Relaxed structures: Fm-3m Ag(100) on P63/mmc CuScO2(11-20)

8 cells of Ag(100) on 1 of CuScO2(11-20), with [011] along [1-100]; the film is strained by −1.5% and −3.6% in the plane and +3.4% along its normal. The learned potential PET-MAD placed the film on the substrate, for up to three pairs of terminations. DFT then relaxed up to 6 Å on each side of the interface, with the rest of the substrate held and the rest of the film rigid, and the same atoms of each slab alone.

The interface (Ag48Cu24O48Sc24), relaxed in r2SCAN+rVV10:
144
Lattice="5.5636 0 0 0 11.3781 0 0 0 44.8" pbc="T T F"
O 1.075 1.029 7.226
O 1.072 4.646 7.235
O 4.488 6.72 7.229
O 4.487 10.335 7.235
Sc 2.779 5.684 7.345
Sc 2.78 11.372 7.345
Cu 1.067 2.837 7.366
Cu 4.499 8.527 7.369
Sc 5.561 5.685 8.659
Sc 5.562 11.375 8.657
O 3.709 1.027 8.774
Cu 3.661 2.841 8.828
O 3.707 4.657 8.779
O 1.852 6.717 8.776
Cu 1.897 8.531 8.829
O 1.853 10.347 8.78
Cu 0.94 2.843 10.345
Cu 4.628 8.533 10.344
Sc 2.781 0.001 10.415
O 0.929 1.013 10.364
O 0.928 4.675 10.366
Sc 2.781 5.688 10.415
O 4.634 6.702 10.365
O 4.635 10.365 10.365
Sc 0 0 11.959
O 3.709 1.02 11.959
Cu 3.709 2.845 11.959
O 3.709 4.669 11.959
Sc 0 5.689 11.959
O 1.855 6.709 11.959
Cu 1.855 8.534 11.959
O 1.855 10.358 11.959
Sc 2.782 0 13.565
O 0.927 1.02 13.565
Cu 0.927 2.845 13.565
O 0.927 4.669 13.565
Sc 2.782 5.689 13.565
O 4.636 6.709 13.565
Cu 4.636 8.534 13.565
O 4.636 10.358 13.565
Sc 0 0 15.171
O 3.709 1.02 15.171
Cu 3.709 2.845 15.171
O 3.709 4.669 15.171
Sc 0 5.689 15.171
O 1.855 6.709 15.171
Cu 1.855 8.534 15.171
O 1.855 10.358 15.171
Sc 2.782 0 16.777
O 0.927 1.02 16.777
Cu 0.927 2.845 16.777
O 0.927 4.669 16.777
Sc 2.782 5.689 16.777
O 4.636 6.709 16.777
Cu 4.636 8.534 16.777
O 4.636 10.358 16.777
Sc 0 0 18.383
O 3.709 1.02 18.383
Cu 3.709 2.845 18.383
O 3.709 4.669 18.383
Sc 0 5.689 18.383
O 1.855 6.709 18.383
Cu 1.855 8.534 18.383
O 1.855 10.358 18.383
Sc 2.781 0.001 19.997
O 0.925 1.025 19.978
Cu 0.92 2.845 19.98
O 0.925 4.665 19.978
Sc 2.781 5.689 19.997
O 4.636 6.713 19.978
Cu 4.641 8.534 19.98
O 4.636 10.354 19.978
Sc 5.562 0 21.553
O 3.712 1.019 21.577
Cu 3.721 2.845 21.597
O 3.712 4.671 21.577
Sc 5.562 5.689 21.553
O 1.847 6.708 21.575
Cu 1.839 8.534 21.591
O 1.847 10.359 21.575
O 0.921 1.032 23.178
Cu 0.895 2.845 23.159
O 0.921 4.659 23.178
Sc 2.779 5.693 23.248
O 4.639 6.722 23.178
Cu 4.664 8.534 23.158
O 4.639 10.347 23.179
Sc 2.778 11.374 23.249
Sc 5.561 0.005 24.665
O 3.821 1.043 24.659
Cu 3.797 2.845 24.658
O 3.822 4.647 24.659
Sc 5.561 5.688 24.664
O 1.734 6.732 24.663
Cu 1.771 8.534 24.684
O 1.733 10.336 24.664
Ag 4.096 1.415 27.084
Ag 1.31 1.453 27.121
Ag 1.309 4.238 27.121
Ag 4.095 4.285 27.083
Ag 1.335 7.102 27.093
Ag 4.123 7.147 27.103
Ag 4.121 9.931 27.105
Ag 1.333 9.967 27.093
Ag 2.716 0.002 29.183
Ag 5.495 0.002 29.162
Ag 2.719 2.848 29.187
Ag 5.479 2.848 29.194
Ag 2.716 5.693 29.182
Ag 5.495 5.693 29.162
Ag 2.715 8.536 29.187
Ag 5.511 8.537 29.19
Ag 1.32 1.428 31.283
Ag 4.106 1.415 31.283
Ag 1.32 4.267 31.283
Ag 4.106 4.281 31.283
Ag 1.322 7.104 31.281
Ag 4.109 7.118 31.285
Ag 1.322 9.969 31.281
Ag 4.109 9.956 31.285
Ag 2.714 0.003 33.387
Ag 5.496 0.003 33.387
Ag 2.714 2.848 33.387
Ag 5.496 2.848 33.387
Ag 2.714 5.692 33.387
Ag 5.496 5.692 33.387
Ag 2.714 8.537 33.387
Ag 5.496 8.537 33.387
Ag 1.317 1.424 35.502
Ag 4.098 1.424 35.502
Ag 1.317 4.268 35.502
Ag 4.098 4.268 35.502
Ag 1.317 7.113 35.502
Ag 4.098 7.113 35.502
Ag 1.317 9.957 35.502
Ag 4.098 9.957 35.502
Ag 2.707 0.003 37.587
Ag 5.488 0.003 37.587
Ag 2.707 2.847 37.587
Ag 5.488 2.847 37.587
Ag 2.707 5.692 37.587
Ag 5.488 5.692 37.587
Ag 2.707 8.536 37.587
Ag 5.488 8.536 37.587

The strained slab of Fm-3m Ag(100) alone (Ag48), relaxed in r2SCAN+rVV10:
48
Lattice="5.5636 0 0 0 11.3781 0 0 0 24" pbc="T T F"
Ag 1.315 1.424 6.745
Ag 4.097 1.424 6.745
Ag 1.315 4.269 6.745
Ag 4.097 4.269 6.745
Ag 1.315 7.113 6.745
Ag 4.097 7.113 6.745
Ag 1.315 9.958 6.745
Ag 4.097 9.958 6.745
Ag 2.707 0.001 8.83
Ag 5.489 0.001 8.83
Ag 2.707 2.845 8.83
Ag 5.489 2.845 8.83
Ag 2.707 5.69 8.83
Ag 5.489 5.69 8.83
Ag 2.707 8.535 8.83
Ag 5.489 8.535 8.83
Ag 1.317 1.423 10.944
Ag 4.099 1.423 10.944
Ag 1.317 4.268 10.944
Ag 4.099 4.268 10.944
Ag 1.317 7.112 10.944
Ag 4.099 7.112 10.944
Ag 1.317 9.957 10.944
Ag 4.099 9.957 10.944
Ag 2.711 0.002 13.056
Ag 5.492 0.002 13.056
Ag 2.711 2.846 13.056
Ag 5.492 2.846 13.056
Ag 2.711 5.691 13.056
Ag 5.492 5.691 13.056
Ag 2.711 8.535 13.056
Ag 5.492 8.535 13.056
Ag 1.313 1.422 15.171
Ag 4.095 1.422 15.171
Ag 1.313 4.267 15.171
Ag 4.095 4.267 15.171
Ag 1.313 7.111 15.171
Ag 4.095 7.111 15.171
Ag 1.313 9.956 15.171
Ag 4.095 9.956 15.171
Ag 2.703 0.001 17.255
Ag 5.485 0.001 17.255
Ag 2.703 2.846 17.255
Ag 5.485 2.846 17.255
Ag 2.703 5.691 17.255
Ag 5.485 5.691 17.255
Ag 2.703 8.535 17.255
Ag 5.485 8.535 17.255
